Relaxed point defects in Ba2Bi2O5 (P21/c)

Each is one defect in a periodic cell, named by the atoms that it adds and removes. Nearby atoms may have rearranged, and its site needn't be the most stable one. Unless it was free, the lattice is the bulk crystal's, which may come from another functional.

Ag in place of one Bi atom (AgBa12Bi11O30, charge -2), loosely relaxed in r2SCAN:
54
Lattice="1.0898 7.5428 -6.0699 8.5045 0 -6.0986 -6.3249 -7.5428 -6.0413" pbc="T T T"
O 2.724 -3.631 -15.107
Ba 5.096 3.314 -14.251
Bi 3.475 -0.941 -13.81
O 4.637 0.8 -13.795
O 0.098 -3.067 -13.605
Bi 1.475 -4.602 -13.478
Ba -0.284 -0.545 -13.51
O 2.175 -0.336 -11.987
O -0.154 1.92 -11.924
Ag 2.868 -2.648 -10.984
Ba 4.64 0.533 -10.856
Ba -2.806 0.602 -10.823
Bi 2.846 4.696 -10.798
O -0.466 -0.667 -10.56
Ba 6.512 4.273 -10.598
O 6.988 6.852 -10.637
Bi 0.931 -6.665 -10.499
Bi 0.914 0.862 -10.467
O 4.135 3.069 -10.509
Ba -0.769 -3.222 -10.44
O -3.463 -1.708 -9.367
O 3.959 5.795 -9.375
O 4.1 -1.562 -9.166
O 1.501 -3.599 -9.021
O 1.585 3.929 -9.009
O -0.65 -5.814 -8.873
O -0.705 1.792 -8.921
O 6.697 1.86 -8.888
Bi 2.452 -1.004 -7.854
Ba 4.107 3.196 -7.786
Bi 2.322 6.581 -7.762
O -3.756 -6.907 -7.572
Ba -3.381 -4.314 -7.616
Bi 0.417 -4.646 -7.46
O -1.01 -3.136 -7.485
Ba 6.033 -0.53 -7.526
Bi 0.355 2.886 -7.46
O -1.016 4.423 -7.502
Ba -1.384 -0.545 -7.44
O 3.618 0.696 -7.411
O -3.64 -1.767 -6.411
O 3.376 -2.156 -6.319
O 3.413 5.471 -6.343
O 1.081 7.436 -6.052
O 1.037 -0.219 -5.897
O -1.24 1.926 -5.853
O 6.17 2 -5.869
O -4.266 -4.442 -4.849
Ba 3.53 0.551 -4.731
Bi 1.793 4.669 -4.702
Ba -2.026 -3.171 -4.469
O 3.133 3.098 -4.477
O -1.515 -0.647 -4.367
Bi -0.129 0.884 -4.394

Ag in place of one Bi atom (AgBa12Bi11O30), loosely relaxed in r2SCAN:
54
Lattice="1.0898 7.5428 -6.0699 8.5045 0 -6.0986 -6.3249 -7.5428 -6.0413" pbc="T T T"
O 2.713 -3.56 -15.08
Ba 5.102 3.253 -13.991
Bi 3.351 -1.023 -13.74
O 0.089 -3.089 -13.575
Ba -0.385 -0.573 -13.616
Bi 1.465 -4.639 -13.514
O 4.588 0.648 -13.472
O 4.504 -2.189 -12.396
O 0.16 2.066 -12.014
O 2.266 -0.832 -11.603
Ag 3.048 -2.725 -10.976
O -0.582 -0.531 -10.771
Ba -2.916 0.605 -10.795
Bi 2.83 4.739 -10.799
O 4.069 -4.425 -10.676
Ba 4.651 0.553 -10.717
Ba -0.712 -3.138 -10.621
O 4.123 3.113 -10.562
Ba 6.537 4.286 -10.575
O 6.94 6.876 -10.585
Bi 0.907 -6.67 -10.478
O -3.175 -4.368 -10.522
Bi 0.903 0.828 -10.426
O 1.78 -3.26 -9.449
O 3.925 5.871 -9.376
O -3.595 -1.62 -9.267
O 4.292 -1.642 -9.085
O 1.586 3.972 -8.998
O -0.677 -5.756 -8.883
O -0.627 1.73 -8.94
O 6.693 1.838 -8.927
Bi 2.53 -1.043 -7.965
Ba -3.316 -4.351 -7.808
Ba 4.079 3.208 -7.814
O -0.957 -3.058 -7.718
Bi 2.301 6.601 -7.746
O -3.796 -6.868 -7.487
Bi 0.369 -4.595 -7.507
Ba 6.07 -0.544 -7.452
O 3.667 0.698 -7.541
O -1.001 4.372 -7.515
Ba -1.389 -0.514 -7.414
Bi 0.399 2.862 -7.437
O 3.349 -2.131 -6.326
O 3.408 5.51 -6.323
O 1.031 -0.102 -6.032
O 1.076 7.36 -5.955
O -1.223 1.977 -5.879
O 6.183 1.975 -5.882
Ba 3.491 0.595 -4.869
Bi 1.769 4.727 -4.702
O -1.512 -0.666 -4.56
Bi -0.121 0.87 -4.456
Ba -2.041 -3.141 -4.289

Ag in place of one Bi atom (AgBa12Bi11O30, charge -4), loosely relaxed in r2SCAN:
54
Lattice="1.0898 7.5428 -6.0699 8.5045 0 -6.0986 -6.3249 -7.5428 -6.0413" pbc="T T T"
Ba 5.122 3.233 -14.073
O 4.718 0.689 -13.789
Bi 3.488 -1.031 -13.72
Bi 1.547 -4.518 -13.472
Ba -0.225 -0.573 -13.518
O 2.145 0.169 -12.251
O -5.157 -0.164 -11.971
O -0.238 1.987 -11.86
Ag 2.792 -3.262 -11.321
Ba 4.648 0.566 -10.871
Bi 2.781 4.817 -10.856
Ba -2.703 0.53 -10.722
O 4.042 3.142 -10.671
O -0.329 -0.692 -10.633
Ba 6.492 4.271 -10.611
O 6.985 6.879 -10.626
Bi 0.952 -6.655 -10.479
O -3.109 -4.44 -10.48
Bi 0.959 0.933 -10.508
Ba -0.644 -3.252 -10.429
O 3.924 5.84 -9.399
O -3.399 -1.779 -9.31
O 4.139 -1.561 -9.156
O 6.38 1.813 -9.171
O 9.046 3.869 -9.212
O 1.578 3.905 -9.032
O -0.626 -5.774 -8.851
O 1.575 -3.556 -8.837
O -0.631 1.722 -8.849
Bi 2.486 -1.054 -7.963
Ba 4.137 3.167 -7.917
O 6.371 4.443 -7.844
Ba -3.289 -4.318 -7.685
Bi 2.375 6.617 -7.727
Ba 6.072 -0.442 -7.551
O -3.69 -6.891 -7.529
O -0.994 -3.128 -7.512
O 3.606 0.695 -7.472
O -0.976 4.447 -7.48
Bi 0.424 -4.658 -7.374
Bi 0.389 2.885 -7.421
Ba -1.317 -0.556 -7.315
O 3.514 5.474 -6.371
O 3.357 -2.076 -6.306
O -3.577 -1.805 -6.316
O -1.264 1.949 -5.903
O 6.179 1.977 -5.886
O 1.023 -0.143 -5.781
Ba 3.489 0.559 -4.822
Bi 1.866 4.676 -4.713
O -4.128 -4.584 -4.412
Ba -2.063 -3.168 -4.388
O -1.494 -0.67 -4.336
Bi -0.27 1.004 -4.27

Ag in place of one Bi atom (AgBa12Bi11O30, charge -3, atomic moments summing to 0.6 μB), loosely relaxed in r2SCAN:
54
Lattice="1.0898 7.5428 -6.0699 8.5045 0 -6.0986 -6.3249 -7.5428 -6.0413" pbc="T T T"
O 2.717 -3.718 -15.204
Ba 5.135 3.242 -14.153
O 0.079 -3.061 -13.77
O 4.734 0.708 -13.797
Bi 3.484 -0.981 -13.738
Bi 1.487 -4.568 -13.493
Ba -0.229 -0.533 -13.534
O 4.877 -1.791 -12.408
O 2.19 0.187 -12.238
O -0.178 2.029 -11.885
Ag 2.743 -3.122 -11.11
Ba -2.733 0.521 -10.755
Ba 4.639 0.55 -10.83
Bi 2.826 4.751 -10.83
O -0.345 -0.668 -10.684
O 4.116 3.111 -10.582
Ba 6.52 4.284 -10.599
O 7.003 6.874 -10.633
Bi 0.956 -6.647 -10.499
Bi 0.961 0.937 -10.509
Ba -0.721 -3.221 -10.422
O 3.946 5.824 -9.393
O -3.42 -1.79 -9.317
O 4.127 -1.608 -9.195
O 1.588 3.902 -9.033
O -0.622 -5.768 -8.873
O 1.576 -3.54 -8.926
O -0.658 1.731 -8.863
O 6.578 1.872 -8.943
Bi 2.479 -1.072 -7.955
Ba 4.129 3.183 -7.84
Bi 2.357 6.598 -7.741
Ba -3.347 -4.318 -7.626
O -3.708 -6.906 -7.533
O -1.005 -3.12 -7.539
Ba 6.051 -0.506 -7.541
O 3.614 0.68 -7.503
O -0.983 4.422 -7.489
Bi 0.424 -4.639 -7.414
Bi 0.392 2.876 -7.442
Ba -1.338 -0.553 -7.343
O 3.38 -2.109 -6.323
O 3.458 5.462 -6.346
O 1.117 7.416 -6.009
O 6.163 1.989 -5.887
O 1.032 -0.186 -5.824
O -1.241 1.942 -5.846
Ba 3.523 0.541 -4.814
Bi 1.826 4.654 -4.701
O -4.156 -4.581 -4.602
O 3.169 3.08 -4.476
Ba -2.075 -3.154 -4.401
O -1.505 -0.634 -4.329
Bi -0.154 0.938 -4.331

Ag in place of one Bi atom (AgBa12Bi11O30, charge -1, atomic moments summing to 0.9 μB), loosely relaxed in r2SCAN:
54
Lattice="1.0898 7.5428 -6.0699 8.5045 0 -6.0986 -6.3249 -7.5428 -6.0413" pbc="T T T"
O 2.705 -3.612 -15.111
Ba 5.131 3.249 -14.038
Bi 3.385 -0.984 -13.757
O 0.103 -3.07 -13.574
Ba -0.309 -0.536 -13.56
O 4.635 0.688 -13.561
Bi 1.473 -4.621 -13.5
O 4.589 -2.063 -12.427
O 0.028 2.038 -11.989
O 2.199 -0.553 -11.816
Ag 2.959 -2.713 -10.921
Ba 4.624 0.531 -10.77
Ba -2.871 0.579 -10.813
Bi 2.837 4.717 -10.798
O 4.139 -4.467 -10.713
O -0.537 -0.581 -10.689
Ba -0.761 -3.166 -10.566
O 4.129 3.088 -10.552
Ba 6.527 4.292 -10.569
O 6.964 6.873 -10.595
Bi 0.919 -6.659 -10.488
Bi 0.91 0.863 -10.474
O 3.951 5.832 -9.381
O -3.53 -1.666 -9.324
O 1.623 -3.485 -9.191
O 4.207 -1.642 -9.122
O 1.604 3.978 -8.991
O -0.64 -5.756 -8.902
O -0.687 1.779 -8.923
O 6.683 1.852 -8.901
Bi 2.499 -1.04 -7.916
Ba -3.318 -4.335 -7.756
Ba 4.105 3.198 -7.812
Bi 2.324 6.584 -7.764
O -0.985 -3.066 -7.66
Bi 0.433 -4.553 -7.551
O -3.763 -6.889 -7.521
Ba 6.057 -0.54 -7.482
O 3.646 0.691 -7.514
Bi 0.384 2.873 -7.453
O -0.99 4.409 -7.505
Ba -1.397 -0.521 -7.42
O 3.378 -2.12 -6.306
O 3.411 5.479 -6.335
O 1.031 -0.141 -5.978
O 1.078 7.376 -6.007
O -1.224 1.98 -5.864
O 6.177 1.98 -5.888
Ba 3.508 0.566 -4.824
Bi 1.776 4.702 -4.709
O -1.527 -0.651 -4.505
O 3.135 3.133 -4.481
Ba -2.053 -3.16 -4.366
Bi -0.131 0.879 -4.433
